Relaxed crystal structures

TlCd(NO2)3 (R3), relaxed in r2SCAN:
{"group": "R3", "cell": {"a": 7.614, "c": 9.151}, "sites": [["Tl", "3a", 0, 0, 0], ["Cd", "3a", 0, 0, 0.4757], ["N", "9b", 0.1699, 0.7814, 0.3199], ["O", "9b", 0.0013, 0.7671, 0.2944], ["O", "9b", 0.1119, 0.3764, 0.4265]]}

TlNO2 (Amm2), relaxed in r2SCAN:
{"group": "Amm2", "cell": {"a": 3.441, "b": 6.841, "c": 5.737}, "sites": [["Tl", "2a", 0, 0, 0], ["N", "2b", 0.5, 0, 0.5069], ["O", "4e", 0.5, 0.1542, 0.3882]]}

TlAg(NO2)2 (C2/m), relaxed in r2SCAN:
{"group": "C2/m", "cell": {"a": 6.552, "b": 6.918, "c": 6.42, "beta": 119.32}, "sites": [["Ag", "2a", 0, 0, 0], ["Tl", "2d", 0.5, 0, 0.5], ["N", "4i", 0.8062, 0, 0.1904], ["O", "8j", 0.7482, 0.1539, 0.247]]}

TlAg(NO2)2 (P1), relaxed in r2SCAN:
{"group": "P1", "cell": {"a": 5.035, "b": 5.692, "c": 5.069, "alpha": 98.53, "beta": 99.91, "gamma": 104.04}, "sites": [["Ag", "1a", 0, 0, 0], ["Tl", "1a", 0.5138, 0.4863, 0.3913], ["N", "1a", 0.3966, -0.0632, -0.0632], ["O", "1a", 0.5897, -0.0506, 0.1389], ["O", "1a", 0.4561, 0.9249, 0.7102], ["N", "1a", -0.0453, 0.3721, 0.8508], ["O", "1a", -0.2086, 0.4907, -0.0745], ["O", "1a", 1.0099, 0.3905, 0.6229]]}

TlNO2 (C2/c), relaxed in r2SCAN:
{"group": "C2/c", "cell": {"a": 7.471, "b": 6.587, "c": 7.272, "beta": 113.17}, "sites": [["Tl", "4e", 0, 0.2638, 0.25], ["N", "4e", 0, 0.7708, 0.25], ["O", "8f", 0.9027, 0.668, 0.3234]]}

TlAu(NO2)2 (P-1), relaxed in r2SCAN:
{"group": "P-1", "cell": {"a": 4.79, "b": 5.085, "c": 6.153, "alpha": 68.76, "beta": 67.4, "gamma": 81.73}, "sites": [["Tl", "1a", 0, 0, 0], ["Au", "1g", 0, 0.5, 0.5], ["N", "2i", 0.377, 0.3237, 0.3066], ["O", "2i", 0.3771, 0.5554, 0.7894], ["O", "2i", 0.3588, 0.0949, 0.2848]]}

TlAu(NO2)2 (P-1), relaxed in r2SCAN:
{"group": "P-1", "cell": {"a": 3.417, "b": 4.812, "c": 8.377, "alpha": 98.8, "beta": 90.74, "gamma": 82.2}, "sites": [["Au", "1a", 0, 0, 0], ["Tl", "1h", 0.5, 0.5, 0.5], ["N", "2i", 0.0482, 0.8517, 0.2138], ["O", "2i", 0.1735, -0.0054, 0.3351], ["O", "2i", -0.0438, 0.6156, 0.2244]]}

TlHg(NO2)3 (R3), relaxed in r2SCAN:
{"group": "R3", "cell": {"a": 7.773, "c": 9.294}, "sites": [["Tl", "3a", 0, 0, 0], ["Hg", "3a", 0, 0, 0.4817], ["N", "9b", 0.1665, 0.7757, 0.3296], ["O", "9b", 0.0029, 0.7615, 0.3014], ["O", "9b", 0.1175, 0.3785, 0.4325]]}

TlPb(NO2)3 (P1), relaxed in r2SCAN:
{"group": "P1", "cell": {"a": 5.724, "b": 5.845, "c": 6.525, "alpha": 79.87, "beta": 78.41, "gamma": 103.76}, "sites": [["Pb", "1a", 0, 0, 0], ["Tl", "1a", 0.4456, 0.4172, 0.4], ["N", "1a", 0.5606, 0.1246, -0.0713], ["O", "1a", 0.4147, 1.092, 0.1101], ["O", "1a", 0.4577, 0.1061, 0.779], ["N", "1a", 0.0952, 0.5397, -0.0272], ["O", "1a", 0.9814, 0.3951, 0.1492], ["O", "1a", 0.1717, 0.445, 0.8244], ["N", "1a", 0.861, 0.8328, 0.6215], ["O", "1a", 0.8385, 0.7896, 0.4464], ["O", "1a", 0.0286, 0.0252, 0.6098]]}

TlCd(NO2)3 (Cm), relaxed in r2SCAN:
{"group": "Cm", "cell": {"a": 7.405, "b": 8.19, "c": 5.526, "beta": 98.54}, "sites": [["Tl", "2a", 0.025, 0, 0.96], ["Cd", "2a", 0.5097, 0, 0.5405], ["N", "2a", 0.5361, 0, 0.0133], ["N", "4b", 0.236, 0.194, 0.5353], ["O", "2a", 0.3991, 0, 0.1241], ["O", "2a", 0.6857, 0, 0.1457], ["O", "4b", 0.1007, 0.1944, 0.3757], ["O", "4b", 0.2447, 0.3101, 0.6865]]}

TlNO2 (Cmc21), relaxed in r2SCAN:
{"group": "Cmc2_1", "cell": {"a": 6.871, "b": 5.929, "c": 6.925}, "sites": [["Tl", "4a", 0, 0.0758, 0], ["N", "4a", 0, 0.4841, 0.2221], ["O", "8b", 0.154, 0.4184, 0.7704]]}

TlNO2 (Cmc21), relaxed in PBEsol:
{"group": "Cmc2_1", "cell": {"a": 6.879, "b": 6.064, "c": 6.806}, "sites": [["Tl", "4a", 0, 0.0919, 0], ["N", "4a", 0, 0.483, 0.2205], ["O", "8b", 0.1542, 0.4229, 0.7707]]}

TlNO2 (P31), relaxed in PBEsol:
{"group": "P3_1", "cell": {"a": 5.086, "c": 10.02}, "sites": [["Tl", "3a", 0.3379, -0.1012, 0], ["N", "3a", 0.6923, 0.6627, 0.1675], ["O", "3a", 0.9234, 0.8663, 0.2256], ["O", "3a", 0.725, 0.4551, 0.1165]]}

TlNO2 (P3121), relaxed in PBEsol:
{"group": "P3_121", "cell": {"a": 5.505, "c": 7.315}, "sites": [["Tl", "3a", 0.2883, 0, "1/3"], ["N", "3b", 0.3069, 0, "5/6"], ["O", "6c", 0.1213, 0.4899, 0.0453]]}

TlNO2 (P21), relaxed in PBEsol:
{"group": "P2_1", "cell": {"a": 4.48, "b": 8.706, "c": 3.486, "beta": 90.43}, "sites": [["Tl", "2a", 0.1032, 0, 0.1127], ["N", "2a", 0.4814, 0.246, 0.4528], ["O", "2a", 0.7583, 0.2267, 0.4799], ["O", "2a", 0.3966, 0.3828, 0.4871]]}

Tl3O(NO2) (Pm), relaxed in r2SCAN:
{"group": "Pm", "cell": {"a": 6.756, "b": 3.62, "c": 6.798, "beta": 112.72}, "sites": [["Tl", "1a", 0, 0, 0], ["Tl", "1a", 0.463, 0, 0.556], ["Tl", "1b", 0.5266, 0.5, 0.0913], ["N", "1b", 0.9744, 0.5, 0.5455], ["O", "1a", 0.6395, 0, 0.9234], ["O", "1b", 0.1712, 0.5, 0.6546], ["O", "1b", 0.8569, 0.5, 0.6523]]}

TlPbO(NO2) (C2/m), relaxed in PBEsol:
{"group": "C2/m", "cell": {"a": 18.876, "b": 3.649, "c": 6.314, "beta": 98.3}, "sites": [["Tl", "4i", 0.0694, 0, 0.315], ["Pb", "4i", 0.2422, 0, 0.7379], ["N", "4i", 0.4204, 0, 0.1749], ["O", "4i", 0.199, 0, 0.3805], ["O", "4i", 0.3831, 0, 0.3256], ["O", "4i", 0.3852, 0, 0.9903]]}

TlSr(NO2)3 (Cm), relaxed in r2SCAN:
{"group": "Cm", "cell": {"a": 7.742, "b": 8.434, "c": 5.619, "beta": 97.45}, "sites": [["Tl", "2a", 0.003, 0, 0.995], ["Sr", "2a", 0.4937, 0, 0.5387], ["N", "2a", 0.5851, 0, 0.0122], ["N", "4b", 0.2049, 0.1841, 0.4933], ["O", "2a", 0.4301, 0, 0.0557], ["O", "2a", 0.6997, 0, 0.1916], ["O", "4b", 0.0616, 0.2081, 0.3669], ["O", "4b", 0.2423, 0.2798, 0.6628]]}
